Relaxed point defects in Ti2GeSi3 (C2221)

Each is one defect in a periodic cell, named by the atoms that it adds and removes. Nearby atoms may have rearranged, and its site needn't be the most stable one. Unless it was free, the lattice is the bulk crystal's, which may come from another functional.

Pt in place of one Ti atom (Ge8PtSi24Ti15), relaxed in r2SCAN:
48
Lattice="4.8428 8.3346 0 4.8428 -8.3346 0 -4.8428 0 -8.5804" pbc="T T T"
Si 1.244 -2.866 -8.551
Ti -3.621 -0.016 -8.566
Si -1.192 1.321 -8.551
Si 3.667 1.369 -8.568
Ti -1.249 4.186 -8.568
Si 1.261 5.558 -8.554
Ge 2.501 -0.642 -6.486
Si 2.349 4.82 -6.472
Ti 2.423 -6.242 -6.427
Ge 0 -4.992 -6.435
Si 2.494 -3.515 -6.398
Pt 0 -2.085 -6.435
Ge -2.501 -0.642 -6.385
Si 4.843 0.734 -6.435
Si 0 0.854 -6.435
Ti 2.42 2.093 -6.443
Ge 0 3.447 -6.435
Ti 0 6.252 -6.435
Si 3.606 -5.539 -4.251
Ti 1.216 -4.194 -4.283
Si 3.582 -2.777 -4.317
Si 6.029 -1.395 -4.258
Si 1.197 -1.283 -4.27
Ti -1.186 0.021 -4.282
Ti 3.621 -0.016 -4.305
Si 1.192 1.321 -4.32
Si 6.019 1.369 -4.302
Si 3.603 2.844 -4.267
Ti 1.249 4.186 -4.303
Si 3.599 5.469 -4.32
Si 2.421 -4.884 -2.145
Ge 4.845 -3.44 -2.149
Ti 2.421 -2.103 -2.145
Ti 7.264 -2.079 -2.145
Si 0.009 -0.747 -2.145
Si 4.834 -0.747 -2.145
Ge 2.421 0.719 -2.145
Ge 7.264 0.699 -2.145
Ti 0.008 2.077 -2.147
Ti 4.835 2.077 -2.143
Si 2.421 3.439 -2.145
Ge 4.841 4.895 -2.142
Si 6.083 -5.491 -0.023
Ti 3.626 -4.194 -0.008
Si 8.5 -1.395 -0.032
Si 3.645 -1.283 -0.02
Ti 6.029 0.021 -0.008
Si 6.08 2.795 -0.039

Pt in place of one Ge atom (Ge7PtSi24Ti16), relaxed in r2SCAN:
48
Lattice="4.8428 8.3346 0 4.8428 -8.3346 0 -4.8428 0 -8.5804" pbc="T T T"
Si 1.24 -2.784 -8.567
Ti -3.646 -0.011 -8.574
Ti 1.192 0.012 -8.579
Si 3.679 1.385 -8.567
Ti -1.228 4.171 -8.574
Si -1.193 1.377 -8.547
Si 1.259 5.533 -8.526
Si 2.33 -3.501 -6.463
Ti 2.422 -6.24 -6.429
Pt 0 -4.951 -6.435
Ti 0 -2.085 -6.435
Ge -2.436 -0.703 -6.427
Ge 2.436 -0.703 -6.444
Si 0 0.708 -6.435
Si 4.843 0.817 -6.435
Ti 2.421 2.095 -6.441
Ge 0 3.465 -6.435
Si 2.513 4.834 -6.408
Ti 0 6.252 -6.435
Si 3.599 -5.524 -4.266
Si 3.583 -2.802 -4.344
Si 1.182 -1.366 -4.267
Si 6.016 -1.384 -4.265
Ti -1.192 0.012 -4.291
Ti 3.646 -0.011 -4.297
Si 1.193 1.377 -4.324
Si 6.006 1.385 -4.304
Si 3.656 2.826 -4.27
Ti 1.228 4.171 -4.297
Si 3.602 5.55 -4.304
Ti 1.233 -4.151 -4.234
Ge 4.853 -3.456 -2.172
Ti 0.001 2.072 -2.167
Si 2.421 -4.924 -2.145
Ti 2.421 -2.11 -2.145
Si -0.003 -0.716 -2.143
Si 4.846 -0.716 -2.147
Ge 2.421 0.707 -2.145
Ge 7.264 0.703 -2.145
Ti 4.842 2.072 -2.123
Si 2.421 3.419 -2.145
Ge 4.832 4.879 -2.119
Ti 2.421 6.25 -2.145
Ti 3.61 -4.151 -0.057
Si 6.03 -5.508 -0.02
Si 3.661 -1.366 -0.023
Si 8.513 -1.384 -0.026
Si 6.086 2.811 -0.024

Pt in place of one Si atom (Ge8PtSi23Ti16), relaxed in r2SCAN:
48
Lattice="4.8428 8.3346 0 4.8428 -8.3346 0 -4.8428 0 -8.5804" pbc="T T T"
Si 1.232 -2.79 -8.554
Ti 1.192 -0.007 -8.555
Si -1.18 1.332 -8.56
Si 3.666 1.362 -8.547
Si 1.247 5.546 -8.549
Si 4.863 0.73 -6.453
Ti -2.4 2.121 -6.518
Ge 0.003 -4.858 -6.448
Si 2.424 -3.433 -6.433
Ti 0.003 -2.059 -6.434
Ge -2.438 -0.705 -6.445
Ge 2.428 -0.7 -6.426
Si -0.006 0.744 -6.43
Ti 2.421 2.101 -6.427
Ge -0.011 3.458 -6.415
Si 2.417 4.882 -6.434
Ti 0.001 6.246 -6.429
Ti 1.224 -4.16 -4.291
Si 3.611 -2.792 -4.314
Si 1.179 -1.383 -4.262
Si 6.022 -1.303 -4.259
Ti -1.196 0.002 -4.286
Ti 3.637 -0.001 -4.285
Pt 6.051 1.303 -4.338
Si 1.179 1.378 -4.317
Si 3.663 2.763 -4.279
Ti 1.228 4.158 -4.291
Si 3.592 5.545 -4.322
Si 3.533 -5.581 -4.243
Ge 4.848 -3.469 -2.152
Ge 2.422 0.719 -2.15
Ti -0.004 2.079 -2.152
Si 2.431 3.441 -2.164
Si 2.422 -4.882 -2.132
Ti 2.416 -2.084 -2.147
Si -0.007 -0.72 -2.147
Si 4.853 -0.726 -2.133
Ge 7.249 0.715 -2.111
Ti 4.833 2.086 -2.082
Ge 4.841 4.88 -2.147
Ti 2.42 6.231 -2.148
Si 6.068 -5.537 -0.056
Ti 3.619 -4.16 -0.002
Si 3.659 -1.376 -0.03
Si 8.504 -1.37 -0.024
Ti 1.198 0 -0.02
Si 6.097 2.799 -0.004
Ti 3.618 4.147 -0.001
